Relaxed structures: P4/nmm SrHCl(001) on P42/mnm TiO2(100)

5 cells of SrHCl(001) on 6 of TiO2(100), with [110] along [001]; the film is strained by +2.4% and −4.7% in the plane and +1.7% along its normal. The learned potential PET-MAD placed the film on the substrate, for up to three pairs of terminations. DFT then relaxed up to 6 Å on each side of the interface, with the rest of the substrate held and the rest of the film rigid, and the same atoms of each slab alone.

The interface (30 Cl, 30 H, 96 O, 30 Sr and 48 Ti atoms), relaxed in r2SCAN+rVV10:
234
Lattice="-5.9148 0 0 -2.9574 -13.7624 0 0 0 53.76" pbc="T T F"
O -5.917 -12.048 7.126
O -2.959 -12.048 7.126
O -5.917 -7.46 7.126
O -2.959 -7.46 7.126
O -5.917 -2.873 7.126
O -2.959 -2.873 7.126
Ti -7.397 -11.551 8.101
Ti -4.44 -11.551 8.101
Ti -7.397 -6.964 8.101
Ti -4.44 -6.964 8.101
Ti -4.44 -2.377 8.101
Ti -1.482 -2.377 8.101
O -5.912 -10.35 8.883
O -2.955 -10.35 8.883
O -5.912 -5.762 8.883
O -2.955 -5.762 8.883
O -5.912 -1.175 8.883
O -2.955 -1.175 8.883
O -7.393 -12.758 9.469
O -4.435 -12.758 9.469
O -7.393 -8.17 9.469
O -4.435 -8.17 9.469
O -4.435 -3.583 9.469
O -1.478 -3.583 9.469
Ti -5.925 -9.208 10.343
Ti -2.967 -9.208 10.343
Ti -5.925 -4.62 10.343
Ti -2.967 -4.62 10.343
Ti -2.967 -0.033 10.343
Ti -0.01 -0.033 10.343
O -7.394 -10.023 11.237
O -4.437 -10.023 11.237
O -4.437 -5.435 11.237
O -1.479 -5.435 11.237
O -4.437 -0.848 11.237
O -1.479 -0.848 11.237
O -5.914 -12.312 11.751
O -2.957 -12.312 11.751
O -5.914 -7.725 11.751
O -2.957 -7.725 11.751
O -5.914 -3.138 11.751
O -2.957 -3.138 11.751
Ti -7.394 -11.469 12.656
Ti -4.436 -11.469 12.656
Ti -4.436 -6.881 12.656
Ti -1.479 -6.881 12.656
Ti -4.436 -2.294 12.656
Ti -1.479 -2.294 12.656
O -5.915 -10.571 13.554
O -2.957 -10.571 13.554
O -5.915 -5.983 13.554
O -2.957 -5.983 13.554
O -5.915 -1.396 13.554
O -2.957 -1.396 13.554
O -7.394 -12.864 14.052
O -4.436 -12.864 14.052
O -7.394 -8.277 14.052
O -4.436 -8.277 14.052
O -4.436 -3.689 14.052
O -1.479 -3.689 14.052
Ti -5.915 -9.175 14.95
Ti -2.957 -9.175 14.95
Ti -5.915 -4.588 14.95
Ti -2.957 -4.588 14.95
Ti -2.957 0 14.95
Ti 0 0 14.95
O -7.394 -10.073 15.848
O -4.436 -10.073 15.848
O -4.436 -5.485 15.848
O -1.479 -5.485 15.848
O -4.436 -0.898 15.848
O -1.479 -0.898 15.848
O -5.915 -12.367 16.346
O -2.957 -12.367 16.346
O -5.915 -7.779 16.346
O -2.957 -7.779 16.346
O -5.915 -3.192 16.346
O -2.957 -3.192 16.346
Ti -7.394 -11.469 17.244
Ti -4.436 -11.469 17.244
Ti -4.436 -6.881 17.244
Ti -1.479 -6.881 17.244
Ti -4.436 -2.294 17.244
Ti -1.479 -2.294 17.244
O -5.915 -10.571 18.141
O -2.957 -10.571 18.141
O -5.915 -5.983 18.141
O -2.957 -5.983 18.141
O -5.915 -1.396 18.141
O -2.957 -1.396 18.141
O -7.394 -12.864 18.639
O -4.436 -12.864 18.639
O -7.394 -8.277 18.639
O -4.436 -8.277 18.639
O -4.436 -3.689 18.639
O -1.479 -3.689 18.639
Ti -5.915 -9.175 19.537
Ti -2.957 -9.175 19.537
Ti -5.915 -4.588 19.537
Ti -2.957 -4.588 19.537
Ti -2.957 0 19.537
Ti 0 0 19.537
O -7.394 -10.034 20.435
O -4.436 -10.034 20.435
O -4.435 -5.447 20.433
O -1.48 -5.447 20.433
O -4.435 -0.859 20.432
O -1.48 -0.859 20.432
O -5.915 -12.331 20.962
O -2.957 -12.333 20.964
O -5.915 -7.746 20.958
O -2.958 -7.741 20.955
O -5.915 -3.16 20.959
O -2.958 -3.154 20.954
Ti -7.394 -6.91 21.846
Ti -4.436 -6.91 21.845
Ti -4.432 -2.321 21.847
Ti -1.482 -2.322 21.846
Ti -7.39 -11.497 21.855
Ti -4.438 -11.498 21.854
O -5.915 -10.453 22.71
O -2.958 -10.46 22.706
O -5.915 -5.872 22.69
O -2.958 -5.868 22.707
O -5.915 -1.286 22.686
O -2.957 -1.276 22.708
O -7.393 -12.65 23.314
O -4.438 -12.651 23.312
O -7.402 -8.061 23.304
O -4.428 -8.061 23.304
O -4.428 -3.475 23.304
O -1.488 -3.475 23.303
Ti -2.958 -9.262 24.081
Ti -5.916 -9.242 24.093
Ti -5.915 -4.667 24.064
Ti -2.958 -4.676 24.094
Ti -5.915 -0.094 24.064
Ti -2.958 -0.083 24.108
O -7.39 -9.778 25.047
O -4.441 -9.778 25.046
O -4.453 -5.201 25.036
O -1.463 -5.198 25.038
O -4.449 -0.635 25.031
O -1.466 -0.631 25.033
Cl -5.924 -7.487 27.382
Cl -5.925 -12.905 27.46
Cl -5.925 -2.02 27.55
Cl -2.967 -10.237 27.717
Cl -2.967 -4.672 27.686
Sr -5.926 -10.203 28.626
Sr -5.926 -4.732 28.64
Sr -2.968 -1.934 28.648
Sr -2.968 -12.988 28.668
Sr -2.968 -7.462 28.673
H -7.385 -11.612 30.069
H -4.466 -11.612 30.069
H -7.383 -8.819 30.064
H -4.468 -8.819 30.064
H -4.464 -6.107 30.06
H -1.472 -6.108 30.06
H -4.455 -3.326 30.074
H -1.482 -3.326 30.074
H -4.439 -0.576 30.055
H -1.497 -0.576 30.055
Sr -2.968 -10.219 31.442
Sr -5.926 -12.965 31.494
Sr -5.926 -7.466 31.503
Sr -2.968 -4.707 31.454
Sr -5.926 -1.964 31.475
Cl -2.968 -12.969 32.538
Cl -5.926 -10.217 32.538
Cl -2.968 -7.464 32.538
Cl -5.926 -4.712 32.538
Cl -2.968 -1.959 32.538
Cl -5.924 -12.969 34.608
Cl -2.967 -10.216 34.608
Cl -5.924 -7.464 34.608
Cl -2.967 -4.711 34.608
Cl -5.924 -1.959 34.608
Sr -2.97 -12.97 35.677
Sr -5.927 -10.217 35.677
Sr -2.97 -7.465 35.677
Sr -5.927 -4.712 35.677
Sr -2.97 -1.96 35.677
H -7.407 -11.593 37.104
H -4.447 -11.594 37.103
H -7.405 -8.842 37.103
H -4.449 -8.841 37.104
H -4.447 -6.089 37.103
H -1.492 -6.088 37.104
H -4.449 -3.336 37.104
H -1.49 -3.337 37.103
H -4.447 -0.584 37.103
H -1.492 -0.583 37.104
Sr -5.927 -12.969 38.53
Sr -2.97 -10.217 38.53
Sr -5.927 -7.464 38.53
Sr -2.97 -4.712 38.53
Sr -5.927 -1.959 38.53
Cl -2.968 -12.969 39.598
Cl -5.926 -10.217 39.598
Cl -2.968 -7.464 39.598
Cl -5.926 -4.712 39.598
Cl -2.968 -1.959 39.598
Cl -5.924 -12.969 41.668
Cl -2.967 -10.216 41.668
Cl -5.924 -7.464 41.668
Cl -2.967 -4.711 41.668
Cl -5.924 -1.959 41.668
Sr -2.981 -12.969 42.756
Sr -5.938 -10.216 42.756
Sr -2.981 -7.464 42.756
Sr -5.938 -4.711 42.756
Sr -2.981 -1.959 42.756
H -7.412 -11.589 44.173
H -4.454 -11.593 44.173
H -7.412 -8.841 44.173
H -4.455 -8.837 44.173
H -4.454 -6.088 44.173
H -1.497 -6.084 44.173
H -4.455 -3.332 44.173
H -1.497 -3.336 44.173
H -4.454 -0.583 44.173
H -1.497 -0.579 44.173
Sr -5.93 -12.963 45.589
Sr -2.972 -10.211 45.589
Sr -5.93 -7.458 45.589
Sr -2.972 -4.706 45.589
Sr -5.93 -1.953 45.589
Cl -2.971 -12.962 46.744
Cl -5.929 -10.209 46.744
Cl -2.971 -7.457 46.744
Cl -5.929 -4.704 46.744
Cl -2.971 -1.952 46.744

The strained slab of P4/nmm SrHCl(001) alone (30 Cl, 30 H and 30 Sr atoms), relaxed in r2SCAN+rVV10:
90
Lattice="-5.9148 0 0 -2.9574 -13.7624 0 0 0 33.6" pbc="T T F"
Cl -5.927 -12.967 7.158
Cl -2.97 -10.214 7.158
Cl -5.927 -7.462 7.158
Cl -2.97 -4.709 7.158
Cl -5.927 -1.957 7.158
Sr -2.972 -12.967 8.312
Sr -5.929 -10.215 8.312
Sr -2.972 -7.463 8.312
Sr -5.929 -4.71 8.312
Sr -2.972 -1.958 8.312
H -7.409 -11.595 9.729
H -4.452 -11.594 9.729
H -7.41 -8.842 9.729
H -4.451 -8.843 9.729
H -4.452 -6.089 9.729
H -1.494 -6.09 9.729
H -4.451 -3.338 9.729
H -1.495 -3.337 9.729
H -4.452 -0.584 9.729
H -1.494 -0.585 9.729
Sr -5.929 -12.971 11.149
Sr -2.972 -10.218 11.149
Sr -5.929 -7.466 11.149
Sr -2.972 -4.713 11.149
Sr -5.929 -1.961 11.149
Cl -2.97 -12.971 12.236
Cl -5.928 -10.219 12.236
Cl -2.97 -7.466 12.236
Cl -5.928 -4.714 12.236
Cl -2.97 -1.961 12.236
Cl -5.926 -12.97 14.306
Cl -2.969 -10.218 14.306
Cl -5.926 -7.466 14.306
Cl -2.969 -4.713 14.306
Cl -5.926 -1.961 14.306
Sr -2.971 -12.972 15.375
Sr -5.929 -10.219 15.375
Sr -2.971 -7.467 15.375
Sr -5.929 -4.714 15.375
Sr -2.971 -1.962 15.375
H -7.408 -11.595 16.802
H -4.449 -11.596 16.801
H -7.407 -8.844 16.801
H -4.451 -8.843 16.802
H -4.449 -6.091 16.801
H -1.494 -6.09 16.802
H -4.451 -3.338 16.802
H -1.492 -3.338 16.801
H -4.449 -0.586 16.801
H -1.494 -0.585 16.802
Sr -5.929 -12.971 18.228
Sr -2.972 -10.218 18.228
Sr -5.929 -7.466 18.228
Sr -2.972 -4.713 18.228
Sr -5.929 -1.961 18.228
Cl -2.97 -12.971 19.296
Cl -5.928 -10.219 19.296
Cl -2.97 -7.466 19.296
Cl -5.928 -4.714 19.296
Cl -2.97 -1.961 19.296
Cl -5.926 -12.97 21.367
Cl -2.969 -10.218 21.367
Cl -5.926 -7.466 21.367
Cl -2.969 -4.713 21.367
Cl -5.926 -1.961 21.367
Sr -2.982 -12.97 22.454
Sr -5.94 -10.218 22.454
Sr -2.982 -7.466 22.454
Sr -5.94 -4.713 22.454
Sr -2.982 -1.961 22.454
H -7.414 -11.591 23.871
H -4.456 -11.595 23.871
H -7.414 -8.843 23.871
H -4.457 -8.839 23.871
H -4.456 -6.09 23.871
H -1.499 -6.086 23.871
H -4.457 -3.334 23.871
H -1.499 -3.338 23.871
H -4.456 -0.585 23.871
H -1.499 -0.581 23.871
Sr -5.932 -12.965 25.287
Sr -2.974 -10.213 25.287
Sr -5.932 -7.46 25.287
Sr -2.974 -4.708 25.287
Sr -5.932 -1.955 25.287
Cl -2.973 -12.963 26.442
Cl -5.931 -10.211 26.442
Cl -2.973 -7.459 26.442
Cl -5.931 -4.706 26.442
Cl -2.973 -1.954 26.442
